Relaxed point defects in CaSnTeO6 (P312)

Each is one defect in a periodic cell, named by the atoms that it adds and removes. Nearby atoms may have rearranged, and its site needn't be the most stable one. Unless it was free, the lattice is the bulk crystal's, which may come from another functional.

O in place of one Te atom (Ca8O49Sn8Te7, charge +2, atomic moments summing to 1.7 μB), loosely relaxed in r2SCAN:
72
Lattice="0 0 -10.0131 -5.2821 -9.1489 0 -10.5642 0 0" pbc="T T T"
O -9.463 -7.492 -8.693
O -7.197 -9.098 -8.576
O -6.953 -6.375 -8.585
O -9.806 -4.474 -8.622
O -4.673 -4.546 -8.599
O -12.12 -2.949 -8.609
O -6.88 -2.858 -8.619
O -4.382 -1.772 -8.609
O -9.617 -1.745 -8.647
O -12.441 -5.957 -8.422
O -11.957 -8.866 -8.149
O -14.89 -8.2 -7.978
Sn -10.529 -6.101 -7.63
Te -7.923 -7.671 -7.513
O -13.202 -6.738 -7.503
Te -10.535 -3.057 -7.519
Te -5.308 -3.058 -7.504
Sn -2.64 -1.576 -7.513
Sn -7.92 -1.479 -7.514
Sn -5.321 -6.102 -7.389
O -11.519 -8.199 -7.044
O -14.452 -8.867 -6.876
O -13.976 -5.971 -6.587
O -8.654 -9.098 -6.453
O -8.894 -6.378 -6.438
O -11.168 -4.543 -6.419
O -6.04 -4.473 -6.4
O -8.961 -2.854 -6.406
O -3.723 -2.95 -6.414
O -11.462 -1.77 -6.418
O -6.226 -1.744 -6.381
O -6.384 -7.499 -6.332
Ca -7.977 -4.577 -4.984
Ca -13.12 -4.466 -4.94
Ca -5.216 -0.106 -4.93
Ca -0.12 -0.049 -4.913
O -12.525 -9.08 -3.621
O -7.261 -9.059 -3.6
O -14.797 -7.536 -3.602
O -9.527 -7.527 -3.577
O -12.307 -6.331 -3.61
O -7.031 -6.293 -3.596
O -9.886 -4.496 -3.586
O -4.548 -4.498 -3.592
O -6.879 -2.958 -3.6
O -12.135 -2.902 -3.589
O -4.37 -1.758 -3.609
O -9.679 -1.727 -3.566
Te -13.205 -7.646 -2.505
Te -7.922 -7.607 -2.506
Sn -10.573 -6.11 -2.492
Sn -5.273 -6.111 -2.52
Te -10.559 -3.069 -2.485
Te -5.286 -3.067 -2.525
Sn -7.922 -1.544 -2.504
Sn -2.641 -1.522 -2.505
O -13.884 -9.08 -1.388
O -8.584 -9.058 -1.412
O -11.612 -7.536 -1.408
O -6.317 -7.528 -1.434
O -14.103 -6.331 -1.401
O -8.815 -6.295 -1.416
O -11.299 -4.498 -1.418
O -5.959 -4.496 -1.425
O -8.966 -2.959 -1.409
O -3.709 -2.903 -1.421
O -11.476 -1.759 -1.402
O -6.166 -1.728 -1.442
Ca -2.726 -4.466 -0.069
Ca -0.066 -0.105 -0.082
Ca -5.16 -0.046 -0.098
Ca -7.871 -4.58 -0.028

O in place of one Te atom (Ca8O49Sn8Te7, charge -2, atomic moments summing to 1.7 μB), loosely relaxed in r2SCAN:
72
Lattice="0 0 -10.0131 -5.2821 -9.1489 0 -10.5642 0 0" pbc="T T T"
Ca -7.958 -4.582 -9.968
Ca -2.64 -4.565 -10.007
Ca -10.569 -0.022 -9.999
Ca -5.302 -0.008 -9.964
O -4.437 -7.482 -8.896
O -7.074 -0.058 -8.758
O -12.232 -6.049 -8.723
O -7.278 -9.055 -8.62
O -9.553 -7.516 -8.587
O -7.074 -6.281 -8.61
O -4.513 -4.512 -8.582
O -12.115 -2.905 -8.596
O -4.379 -1.787 -8.583
O -9.659 -1.692 -8.609
O -9.819 -4.472 -8.533
O -6.873 -3.061 -8.54
Sn -5.208 -6.223 -7.64
Sn -7.844 -1.378 -7.62
Te -7.963 -7.6 -7.523
Sn -10.7 -6.153 -7.486
Te -5.276 -3.117 -7.489
Te -10.509 -3.014 -7.498
Sn -2.64 -1.528 -7.51
O -13.446 -7.691 -6.772
O -6.354 -7.539 -6.465
O -8.634 -9.065 -6.423
O -8.814 -6.263 -6.448
O -5.873 -4.615 -6.417
O -11.231 -4.405 -6.385
O -3.653 -2.98 -6.413
O -8.91 -2.785 -6.427
O -6.161 -1.798 -6.393
O -11.441 -1.672 -6.432
O -13.91 -8.958 -6.266
O -14.224 -6.63 -6.207
O -11.37 -7.328 -6.037
Ca -13.164 -4.64 -5.053
Ca -7.901 -4.568 -5.112
Ca -5.356 -9.109 -5.016
Ca -5.292 -0.023 -5.048
O -12.507 -9.061 -3.592
O -7.237 -9.073 -3.607
O -14.827 -7.547 -3.563
O -9.522 -7.533 -3.597
O -12.358 -6.273 -3.557
O -7.039 -6.308 -3.603
O -9.854 -4.501 -3.621
O -4.581 -4.505 -3.598
O -12.171 -2.966 -3.619
O -6.89 -2.963 -3.611
O -9.685 -1.725 -3.611
O -4.395 -1.746 -3.609
Te -13.219 -7.635 -2.49
Te -7.936 -7.634 -2.513
Sn -10.577 -6.113 -2.529
Sn -5.292 -6.114 -2.497
Te -10.565 -3.065 -2.539
Te -5.296 -3.067 -2.524
Sn -7.925 -1.531 -2.52
Sn -2.653 -1.542 -2.525
O -11.468 -1.748 -1.455
O -13.933 -9.082 -1.446
O -8.628 -9.078 -1.439
O -11.604 -7.538 -1.449
O -6.351 -7.532 -1.433
O -14.1 -6.285 -1.441
O -8.829 -6.304 -1.434
O -11.258 -4.49 -1.446
O -6.002 -4.498 -1.43
O -8.975 -2.952 -1.447
O -3.701 -2.948 -1.442
O -6.179 -1.746 -1.444

O in place of one Te atom (Ca8O49Sn8Te7, charge -4), loosely relaxed in r2SCAN:
72
Lattice="0 0 -10.0131 -5.2821 -9.1489 0 -10.5642 0 0" pbc="T T T"
Ca -0.072 -0.054 -9.981
Ca -13.133 -4.6 -9.928
Ca -7.983 -4.569 -9.932
Ca -5.254 -0.012 -9.94
O -4.583 -7.492 -9.067
O -6.978 -0.113 -8.745
O -7.355 -9.048 -8.637
O -9.603 -7.501 -8.553
O -7.132 -6.257 -8.63
O -12.293 -5.941 -8.564
O -4.527 -4.508 -8.618
O -12.088 -2.837 -8.601
O -4.367 -1.801 -8.572
O -9.629 -1.676 -8.618
O -9.787 -4.433 -8.501
O -6.87 -3.067 -8.525
Sn -5.193 -6.28 -7.739
Sn -7.833 -1.355 -7.591
Te -7.993 -7.569 -7.529
Te -5.265 -3.146 -7.486
Te -10.482 -2.983 -7.495
Sn -2.643 -1.515 -7.478
Sn -10.777 -6.15 -7.406
O -13.548 -7.732 -6.878
O -6.37 -7.562 -6.508
O -8.757 -6.211 -6.459
O -8.665 -9.049 -6.416
O -5.863 -4.647 -6.439
O -3.62 -3.028 -6.423
O -8.889 -2.766 -6.41
O -6.128 -1.823 -6.377
O -11.418 -1.604 -6.446
O -11.187 -4.3 -6.333
O -13.896 -9.055 -6.236
O -14.32 -6.686 -6.245
O -11.285 -7.085 -5.788
Ca -13.103 -4.873 -5.203
Ca -7.879 -4.561 -5.159
Ca -5.314 -9.055 -5.062
Ca -10.669 -9.031 -5.129
O -12.163 -3.009 -3.65
O -7.214 -9.085 -3.626
O -9.508 -7.56 -3.591
O -7.023 -6.318 -3.605
O -9.824 -4.516 -3.626
O -4.589 -4.523 -3.604
O -6.897 -2.962 -3.614
O -9.681 -1.724 -3.615
O -4.414 -1.736 -3.635
O -12.502 -9.047 -3.547
O -14.822 -7.551 -3.519
O -12.39 -6.259 -3.474
Sn -10.567 -6.133 -2.553
Te -10.564 -3.083 -2.564
Sn -2.651 -1.573 -2.586
Te -7.924 -7.651 -2.525
Sn -5.29 -6.112 -2.465
Te -5.288 -3.069 -2.544
Sn -7.926 -1.53 -2.516
Te -13.224 -7.637 -2.429
O -8.604 -9.112 -1.465
O -11.225 -4.506 -1.457
O -8.977 -2.955 -1.458
O -3.694 -2.959 -1.468
O -11.48 -1.773 -1.49
O -6.171 -1.751 -1.454
O -13.94 -9.101 -1.415
O -11.59 -7.539 -1.419
O -6.356 -7.548 -1.441
O -14.102 -6.275 -1.408
O -8.822 -6.321 -1.443
O -6.019 -4.486 -1.438

O in place of one Te atom (Ca8O49Sn8Te7, charge -6), loosely relaxed in r2SCAN:
72
Lattice="0 0 -10.0131 -5.2821 -9.1489 0 -10.5642 0 0" pbc="T T T"
Ca -5.198 -0.141 -9.957
Ca -5.317 -9.109 -9.875
Ca -7.86 -4.522 -9.861
Ca -2.699 -4.67 -9.772
O -11.788 -6.108 -9.364
O -4.468 -7.372 -8.981
O -4.789 -4.457 -8.687
O -9.653 -4.268 -8.736
O -7.341 -9.074 -8.599
O -12.216 -9.009 -8.578
O -7.214 -6.323 -8.594
O -12.109 -2.927 -8.623
O -6.893 -2.755 -8.586
O -4.34 -1.799 -8.584
O -9.655 -1.576 -8.558
O -9.671 -7.736 -8.451
Sn -11.743 -7.16 -7.778
Sn -5.303 -6.237 -7.672
Te -10.426 -3.106 -7.552
Te -5.348 -3.066 -7.486
Sn -2.59 -1.581 -7.482
Te -8.074 -7.624 -7.439
Sn -7.914 -1.218 -7.438
O -13.338 -5.794 -7.263
O -6.331 -7.624 -6.519
O -6.114 -4.517 -6.503
O -8.843 -2.87 -6.458
O -11.406 -1.715 -6.452
O -11.08 -4.377 -6.388
O -3.689 -3.037 -6.441
O -6.1 -1.718 -6.36
O -3.832 -6.155 -6.253
O -3.312 -0.029 -6.334
O -13.931 -9.136 -6.163
O -8.697 -6.391 -6.246
O -11.397 -7.456 -5.936
Ca -12.932 -4.751 -5.253
Ca -8.07 -4.605 -5.191
Ca -10.504 -0.002 -5.169
Ca -10.532 -9.129 -5.018
O -12.484 -9.123 -3.574
O -7.22 -9.067 -3.593
O -14.787 -7.57 -3.578
O -7.014 -6.297 -3.574
O -4.536 -4.521 -3.599
O -12.148 -2.966 -3.61
O -6.86 -2.999 -3.605
O -9.664 -1.784 -3.613
O -4.373 -1.75 -3.588
O -9.517 -7.519 -3.496
O -12.292 -6.303 -3.482
O -9.855 -4.558 -3.524
Te -13.186 -7.685 -2.499
Te -7.904 -7.629 -2.497
Sn -5.242 -6.138 -2.514
Te -10.557 -3.083 -2.511
Te -5.256 -3.101 -2.534
Sn -7.917 -1.574 -2.536
Sn -2.616 -1.552 -2.527
Sn -10.575 -6.129 -2.34
O -11.554 -7.717 -1.484
O -14.059 -6.322 -1.456
O -11.43 -1.717 -1.459
O -13.925 -9.123 -1.441
O -8.587 -9.097 -1.421
O -6.311 -7.543 -1.437
O -8.771 -6.317 -1.361
O -11.308 -4.451 -1.415
O -5.959 -4.524 -1.44
O -8.945 -2.973 -1.442
O -3.674 -2.955 -1.43
O -6.16 -1.785 -1.449

O in place of one Te atom (Ca8O49Sn8Te7, charge +3, atomic moments summing to 0.8 μB), loosely relaxed in r2SCAN:
72
Lattice="0 0 -10.0131 -5.2821 -9.1489 0 -10.5642 0 0" pbc="T T T"
O -9.485 -7.52 -8.67
O -7.198 -9.119 -8.58
O -7.01 -6.388 -8.609
O -4.652 -4.578 -8.585
O -9.808 -4.471 -8.637
O -12.13 -2.97 -8.611
O -6.865 -2.899 -8.616
O -4.386 -1.781 -8.606
O -9.619 -1.742 -8.636
O -12.448 -5.918 -8.361
O -11.955 -8.846 -8.106
O -14.889 -8.203 -7.998
Sn -10.433 -6.085 -7.604
Te -7.923 -7.708 -7.514
O -13.199 -6.678 -7.496
Te -10.549 -3.06 -7.531
Te -5.293 -3.059 -7.494
Sn -2.642 -1.592 -7.512
Sn -7.921 -1.547 -7.512
Sn -5.412 -6.087 -7.421
O -11.518 -8.202 -7.025
O -14.448 -8.844 -6.918
O -13.973 -5.931 -6.643
O -8.65 -9.118 -6.447
O -6.361 -7.524 -6.357
O -8.835 -6.388 -6.418
O -11.191 -4.577 -6.438
O -6.037 -4.471 -6.39
O -3.714 -2.971 -6.411
O -8.979 -2.897 -6.409
O -11.459 -1.781 -6.421
O -6.224 -1.743 -6.39
Ca -7.971 -4.576 -4.939
Ca -13.118 -4.442 -4.881
Ca -5.211 -0.1 -4.896
Ca -0.117 -0.055 -4.884
O -12.525 -9.074 -3.624
O -7.266 -9.05 -3.6
O -14.794 -7.527 -3.609
O -9.527 -7.518 -3.579
O -12.309 -6.328 -3.612
O -7.025 -6.292 -3.597
O -9.896 -4.492 -3.587
O -4.549 -4.496 -3.594
O -12.129 -2.885 -3.59
O -6.877 -2.948 -3.601
O -4.365 -1.761 -3.614
O -9.676 -1.729 -3.569
Te -13.207 -7.643 -2.505
Te -7.923 -7.596 -2.505
Sn -10.575 -6.107 -2.491
Sn -5.27 -6.108 -2.518
Te -10.557 -3.064 -2.481
Te -5.287 -3.063 -2.53
Sn -7.924 -1.535 -2.505
Sn -2.641 -1.513 -2.505
O -13.886 -9.074 -1.386
O -8.581 -9.05 -1.411
O -11.617 -7.528 -1.403
O -6.319 -7.519 -1.431
O -14.1 -6.328 -1.395
O -8.82 -6.292 -1.413
O -11.297 -4.496 -1.416
O -5.948 -4.491 -1.424
O -8.968 -2.948 -1.409
O -3.716 -2.885 -1.42
O -11.481 -1.762 -1.398
O -6.172 -1.729 -1.443
Ca -7.874 -4.576 -0.073
Ca -2.728 -4.439 -0.127
Ca -5.165 -0.056 -0.129
Ca -0.07 -0.098 -0.114

O in place of one Te atom (Ca8O49Sn8Te7, charge -1, atomic moments summing to 0.8 μB), loosely relaxed in r2SCAN:
72
Lattice="0 0 -10.0131 -5.2821 -9.1489 0 -10.5642 0 0" pbc="T T T"
Ca -7.929 -4.587 -9.98
Ca -5.296 -0.008 -9.985
O -4.376 -7.474 -8.82
O -12.145 -6.101 -8.804
O -7.108 -0.008 -8.783
O -7.244 -9.079 -8.606
O -9.52 -7.521 -8.587
O -7.023 -6.316 -8.598
O -4.533 -4.526 -8.557
O -6.876 -3.017 -8.553
O -12.12 -2.941 -8.595
O -4.375 -1.786 -8.592
O -9.669 -1.687 -8.62
O -9.813 -4.486 -8.548
Sn -7.856 -1.347 -7.63
Te -7.937 -7.635 -7.515
Sn -5.237 -6.182 -7.542
Sn -10.625 -6.147 -7.482
Te -5.289 -3.094 -7.492
Te -10.505 -3.019 -7.509
Sn -2.635 -1.552 -7.509
O -13.513 -7.657 -6.872
O -8.628 -9.084 -6.425
O -6.345 -7.549 -6.431
O -8.801 -6.291 -6.436
O -5.915 -4.571 -6.397
O -11.216 -4.438 -6.41
O -3.672 -2.98 -6.411
O -8.907 -2.781 -6.441
O -6.171 -1.757 -6.413
O -11.44 -1.7 -6.432
O -13.919 -8.902 -6.307
O -14.207 -6.598 -6.223
O -11.442 -7.342 -6.101
Ca -7.929 -4.548 -5.072
Ca -5.334 -9.141 -4.994
Ca -13.154 -4.624 -5.034
Ca -5.288 -0.037 -5.025
O -12.514 -9.071 -3.593
O -7.235 -9.065 -3.601
O -14.827 -7.543 -3.571
O -9.528 -7.531 -3.593
O -12.355 -6.282 -3.557
O -7.046 -6.297 -3.596
O -9.869 -4.508 -3.606
O -4.573 -4.502 -3.601
O -12.171 -2.96 -3.609
O -6.888 -2.955 -3.609
O -9.685 -1.739 -3.602
O -4.397 -1.741 -3.611
Te -13.223 -7.64 -2.495
Te -7.94 -7.627 -2.509
Sn -10.582 -6.122 -2.508
Sn -5.293 -6.112 -2.506
Te -10.57 -3.071 -2.524
Te -5.293 -3.066 -2.527
Sn -7.932 -1.536 -2.508
Sn -2.651 -1.534 -2.526
O -13.951 -9.083 -1.45
O -8.628 -9.075 -1.433
O -11.615 -7.55 -1.446
O -6.348 -7.525 -1.428
O -14.111 -6.298 -1.429
O -8.829 -6.304 -1.421
O -11.275 -4.493 -1.434
O -5.989 -4.494 -1.426
O -8.978 -2.962 -1.434
O -3.701 -2.94 -1.439
O -11.473 -1.75 -1.441
O -6.178 -1.748 -1.443
Ca -2.688 -4.539 -0.033
Ca -10.578 -0.053 -0.023

O in place of one Te atom (Ca8O49Sn8Te7, charge -3, atomic moments summing to 0.9 μB), loosely relaxed in r2SCAN:
72
Lattice="0 0 -10.0131 -5.2821 -9.1489 0 -10.5642 0 0" pbc="T T T"
Ca -13.162 -4.59 -9.956
Ca -5.286 -0.006 -9.952
Ca -0.033 -0.021 -9.977
Ca -7.963 -4.578 -9.949
O -4.508 -7.569 -8.873
O -12.24 -5.992 -8.708
O -7.002 -0.097 -8.731
O -7.314 -9.047 -8.613
O -9.568 -7.518 -8.582
O -7.122 -6.255 -8.59
O -4.523 -4.523 -8.595
O -12.093 -2.869 -8.594
O -4.372 -1.804 -8.58
O -9.648 -1.676 -8.602
O -9.754 -4.426 -8.498
O -6.87 -3.074 -8.525
Sn -5.206 -6.266 -7.684
Sn -7.839 -1.374 -7.61
Te -7.99 -7.585 -7.513
Sn -10.758 -6.138 -7.522
Te -5.265 -3.142 -7.487
Te -10.492 -2.997 -7.488
Sn -2.638 -1.524 -7.501
O -13.443 -7.686 -6.791
O -8.658 -9.069 -6.416
O -6.392 -7.526 -6.445
O -8.854 -6.264 -6.438
O -5.859 -4.643 -6.422
O -11.205 -4.367 -6.359
O -3.635 -3 -6.415
O -8.902 -2.75 -6.398
O -6.144 -1.827 -6.381
O -11.435 -1.645 -6.427
O -13.885 -8.956 -6.258
O -14.234 -6.636 -6.21
O -11.372 -7.283 -6.006
Ca -13.147 -4.686 -5.099
Ca -7.903 -4.574 -5.149
Ca -5.318 -0.003 -5.076
Ca -5.343 -9.085 -5.044
O -12.51 -9.06 -3.588
O -7.229 -9.073 -3.621
O -14.826 -7.548 -3.557
O -9.522 -7.537 -3.602
O -7.035 -6.303 -3.609
O -9.847 -4.506 -3.626
O -4.577 -4.508 -3.604
O -12.172 -2.981 -3.635
O -6.892 -2.965 -3.617
O -9.687 -1.723 -3.618
O -4.402 -1.739 -3.623
O -12.363 -6.273 -3.543
Te -10.566 -3.068 -2.551
Te -13.221 -7.636 -2.476
Te -7.932 -7.634 -2.526
Sn -10.576 -6.119 -2.529
Sn -5.289 -6.111 -2.493
Te -5.292 -3.066 -2.534
Sn -7.928 -1.534 -2.525
Sn -2.652 -1.548 -2.548
O -8.618 -9.083 -1.457
O -11.598 -7.548 -1.452
O -11.246 -4.491 -1.455
O -8.976 -2.954 -1.456
O -3.7 -2.944 -1.454
O -11.474 -1.755 -1.473
O -6.179 -1.746 -1.454
O -13.934 -9.09 -1.444
O -6.355 -7.528 -1.442
O -14.104 -6.29 -1.433
O -8.826 -6.307 -1.441
O -6.006 -4.492 -1.438

O in place of one Te atom (Ca8O49Sn8Te7, charge -5, atomic moments summing to 0.9 μB), loosely relaxed in r2SCAN:
72
Lattice="0 0 -10.0131 -5.2821 -9.1489 0 -10.5642 0 0" pbc="T T T"
Ca -5.189 -0.167 -9.986
Ca -5.325 -9.112 -9.894
Ca -7.875 -4.533 -9.885
Ca -2.687 -4.622 -9.806
O -11.74 -6.045 -9.399
O -4.49 -7.399 -8.946
O -4.767 -4.469 -8.682
O -9.628 -4.229 -8.7
O -7.343 -9.053 -8.574
O -12.229 -8.992 -8.603
O -7.252 -6.306 -8.551
O -12.087 -2.904 -8.604
O -6.874 -2.771 -8.6
O -4.327 -1.806 -8.587
O -9.646 -1.524 -8.506
O -9.705 -7.762 -8.43
Sn -11.727 -7.141 -7.858
Sn -5.322 -6.233 -7.665
Te -10.422 -3.081 -7.52
Te -5.33 -3.077 -7.494
Sn -2.588 -1.573 -7.474
Sn -7.863 -1.241 -7.484
Te -8.096 -7.628 -7.418
O -13.302 -5.795 -7.259
O -6.365 -7.584 -6.468
O -6.106 -4.521 -6.503
O -11.066 -4.369 -6.363
O -3.684 -3.035 -6.439
O -8.834 -2.804 -6.423
O -11.4 -1.691 -6.43
O -6.088 -1.712 -6.383
O -3.793 -6.193 -6.287
O -3.324 -0.037 -6.321
O -8.834 -6.441 -6.228
O -13.818 -9.126 -6.123
O -11.583 -7.603 -5.98
Ca -12.961 -4.716 -5.234
Ca -8.086 -4.626 -5.199
Ca -15.799 -9.126 -5.139
Ca -5.222 -0.046 -4.976
O -12.47 -9.125 -3.571
O -7.215 -9.068 -3.6
O -14.778 -7.572 -3.588
O -7.017 -6.3 -3.585
O -4.533 -4.526 -3.604
O -12.147 -2.962 -3.621
O -6.857 -2.998 -3.614
O -9.664 -1.77 -3.62
O -4.367 -1.761 -3.591
O -9.523 -7.53 -3.506
O -12.282 -6.316 -3.505
O -9.851 -4.556 -3.534
Te -13.179 -7.686 -2.497
Te -7.906 -7.629 -2.504
Sn -5.241 -6.141 -2.52
Te -10.556 -3.079 -2.523
Te -5.257 -3.11 -2.536
Sn -7.915 -1.577 -2.536
Sn -2.612 -1.555 -2.528
Sn -10.573 -6.129 -2.348
O -11.554 -7.708 -1.476
O -14.056 -6.325 -1.457
O -6.159 -1.793 -1.45
O -11.43 -1.721 -1.461
O -13.923 -9.123 -1.444
O -8.581 -9.098 -1.427
O -6.313 -7.541 -1.443
O -8.774 -6.321 -1.366
O -5.959 -4.53 -1.441
O -11.307 -4.447 -1.431
O -8.949 -2.972 -1.446
O -3.675 -2.955 -1.431

O in place of one Sn atom (Ca8O49Sn7Te8, charge -2), loosely relaxed in r2SCAN:
72
Lattice="0 0 -10.0131 -5.2821 -9.1489 0 -10.5642 0 0" pbc="T T T"
Ca -13.177 -4.638 -9.963
Ca -7.92 -4.58 -9.988
Ca -5.27 -9.059 -9.898
Ca -10.555 -9.015 -9.937
O -4.502 -4.232 -8.931
O -6.903 -2.868 -8.752
O -12.427 -9.052 -8.559
O -14.732 -7.638 -8.647
O -12.239 -6.312 -8.624
O -9.837 -4.5 -8.573
O -12.134 -2.923 -8.606
O -9.67 -1.73 -8.598
O -4.385 -1.549 -8.618
O -7.182 -9.004 -8.477
O -9.337 -7.412 -8.545
O -6.997 -6.123 -8.286
Te -5.239 -3.058 -7.764
Te -13.296 -7.564 -7.504
Sn -10.562 -6.134 -7.467
O -5.843 -5.769 -7.462
Te -10.546 -3.056 -7.507
Sn -7.891 -1.497 -7.547
Sn -2.639 -1.52 -7.508
Te -7.882 -7.651 -7.25
O -6.134 -4.568 -6.708
O -11.564 -7.588 -6.464
O -3.714 -2.994 -6.542
O -6.166 -1.909 -6.475
O -13.851 -9.106 -6.387
O -8.778 -9.144 -6.406
O -11.25 -4.479 -6.415
O -8.942 -2.943 -6.44
O -11.458 -1.753 -6.406
O -13.93 -6.286 -6.348
O -8.879 -6.305 -6.261
O -6.506 -7.735 -6.077
Ca -2.7 -4.609 -5.108
Ca -5.385 -0.068 -5.072
Ca -7.927 -4.56 -5.014
Ca -10.486 0 -5.043
O -12.525 -9.049 -3.575
O -9.533 -7.559 -3.563
O -14.827 -7.515 -3.563
O -12.325 -6.288 -3.587
O -9.837 -4.487 -3.584
O -4.625 -4.478 -3.624
O -12.139 -2.946 -3.585
O -6.873 -2.895 -3.6
O -9.648 -1.737 -3.573
O -4.37 -1.717 -3.606
O -7.183 -9.059 -3.534
O -7.077 -6.267 -3.543
Te -13.227 -7.607 -2.5
Te -7.932 -7.632 -2.482
Sn -10.57 -6.104 -2.526
Sn -5.302 -6.082 -2.502
Te -10.553 -3.051 -2.493
Te -5.273 -3.031 -2.515
Sn -7.917 -1.512 -2.466
Sn -2.624 -1.528 -2.496
O -6.03 -4.455 -1.458
O -3.665 -2.965 -1.459
O -8.62 -9.069 -1.39
O -13.918 -9.047 -1.41
O -11.629 -7.495 -1.421
O -6.354 -7.466 -1.374
O -14.108 -6.269 -1.436
O -8.848 -6.313 -1.397
O -11.245 -4.492 -1.42
O -8.948 -2.959 -1.408
O -11.435 -1.726 -1.407
O -6.136 -1.681 -1.434

O in place of one Sn atom (Ca8O49Sn7Te8, charge -4), loosely relaxed in r2SCAN:
72
Lattice="0 0 -10.0131 -5.2821 -9.1489 0 -10.5642 0 0" pbc="T T T"
Ca -5.284 -9.049 -9.855
Ca -13.211 -4.61 -9.888
Ca -7.852 -4.514 -9.909
Ca -5.277 -0.036 -9.869
O -6.246 -5.87 -9.198
O -7.51 -6.576 -9.004
O -14.682 -7.686 -8.651
O -12.266 -6.29 -8.573
O -4.358 -4.292 -8.645
O -6.852 -2.88 -8.614
O -9.632 -1.745 -8.562
O -12.407 -9.045 -8.504
O -9.832 -4.511 -8.546
O -12.108 -2.964 -8.549
O -4.4 -1.666 -8.491
O -1.938 -0.023 -8.538
O -9.583 -7.674 -8.434
Te -13.303 -7.567 -7.466
Sn -10.558 -6.159 -7.463
Te -5.256 -3.197 -7.495
Te -10.517 -3.065 -7.463
Sn -7.842 -1.498 -7.471
Te -7.861 -7.676 -7.429
Sn -2.662 -1.584 -7.443
O -13.878 -9.106 -6.35
O -6.353 -7.555 -6.407
O -11.598 -7.541 -6.383
O -8.805 -6.298 -6.387
O -11.225 -4.496 -6.372
O -6.059 -4.402 -6.373
O -8.924 -2.948 -6.39
O -11.421 -1.744 -6.378
O -6.117 -1.722 -6.408
O -8.603 -9.11 -6.329
O -13.977 -6.331 -6.294
O -3.662 -2.951 -6.328
Ca -5.271 -9.007 -5.114
Ca -2.714 -4.656 -5.091
Ca -7.802 -4.613 -5.095
Ca -5.306 -0.017 -5.096
O -7.225 -9.066 -3.599
O -12.488 -9.027 -3.569
O -9.518 -7.52 -3.589
O -7.013 -6.292 -3.552
O -9.823 -4.469 -3.578
O -4.571 -4.493 -3.552
O -12.146 -2.954 -3.577
O -6.868 -2.896 -3.602
O -9.673 -1.689 -3.584
O -4.372 -1.702 -3.594
O -14.798 -7.487 -3.526
O -12.302 -6.272 -3.547
Te -13.197 -7.603 -2.47
Te -7.92 -7.631 -2.504
Sn -10.543 -6.085 -2.497
Te -10.545 -3.034 -2.504
Te -5.268 -3.023 -2.519
Sn -7.917 -1.5 -2.506
Sn -2.62 -1.525 -2.503
Sn -5.291 -6.084 -2.401
O -6.314 -7.595 -1.458
O -13.897 -9.051 -1.404
O -8.637 -9.064 -1.426
O -11.589 -7.506 -1.402
O -14.072 -6.272 -1.388
O -8.803 -6.291 -1.436
O -11.237 -4.47 -1.409
O -6.009 -4.417 -1.445
O -8.948 -2.918 -1.423
O -3.671 -2.926 -1.429
O -11.437 -1.71 -1.414
O -6.154 -1.682 -1.439

O in place of one Sn atom (Ca8O49Sn7Te8, charge -6), loosely relaxed in r2SCAN:
72
Lattice="0 0 -10.0131 -5.2821 -9.1489 0 -10.5642 0 0" pbc="T T T"
Ca -7.802 -4.639 -9.965
Ca -2.771 -4.596 -9.959
Ca -5.311 -0.01 -9.973
Ca -5.256 -9.053 -9.946
O -7.222 -9.084 -8.708
O -14.729 -7.622 -8.695
O -12.285 -6.278 -8.657
O -7.142 -6.303 -8.702
O -4.36 -1.706 -8.66
O -12.472 -9.045 -8.603
O -9.51 -7.547 -8.633
O -9.833 -4.503 -8.623
O -4.548 -4.431 -8.604
O -6.891 -2.97 -8.574
O -12.122 -2.945 -8.631
O -9.641 -1.733 -8.622
Sn -10.558 -6.175 -7.559
Te -5.207 -3.083 -7.569
Sn -2.612 -1.465 -7.567
Te -13.315 -7.555 -7.535
Te -7.797 -7.562 -7.549
Te -10.533 -3.07 -7.545
Sn -7.862 -1.487 -7.524
O -8.703 -9.055 -6.552
O -11.583 -7.584 -6.507
O -11.228 -4.504 -6.457
O -8.946 -2.936 -6.459
O -3.579 -2.889 -6.483
O -11.419 -1.741 -6.461
O -6.068 -1.598 -6.548
O -13.897 -9.092 -6.421
O -6.394 -7.841 -6.413
O -13.9 -6.297 -6.353
O -8.86 -6.331 -6.429
O -6.105 -5.462 -6.033
O -5.942 -3.995 -6.019
Ca -10.509 -9.139 -5.1
Ca -5.264 -9.102 -5.088
Ca -7.928 -4.632 -5.068
Ca -2.728 -4.613 -5.107
O -4.208 -1.554 -3.75
O -7.131 -2.919 -3.676
O -12.495 -9.053 -3.603
O -7.164 -9.035 -3.56
O -14.803 -7.572 -3.592
O -9.531 -7.513 -3.579
O -12.305 -6.307 -3.593
O -7.086 -6.313 -3.561
O -4.451 -4.646 -3.604
O -9.885 -4.503 -3.581
O -12.139 -2.967 -3.609
O -9.731 -1.703 -3.569
Te -13.21 -7.645 -2.523
Te -7.928 -7.635 -2.488
Sn -10.577 -6.1 -2.492
Sn -5.285 -6.123 -2.545
Te -10.582 -3.053 -2.495
Te -5.284 -3.048 -2.54
Sn -7.946 -1.542 -2.494
Sn -2.632 -1.525 -2.525
O -13.969 -9.05 -1.458
O -8.649 -9.045 -1.418
O -6.322 -7.557 -1.434
O -11.612 -7.532 -1.427
O -14.081 -6.336 -1.435
O -8.839 -6.301 -1.408
O -6.001 -4.652 -1.376
O -11.305 -4.498 -1.414
O -9.016 -2.979 -1.397
O -3.506 -2.899 -1.351
O -11.43 -1.696 -1.429
O -6.357 -1.584 -1.277
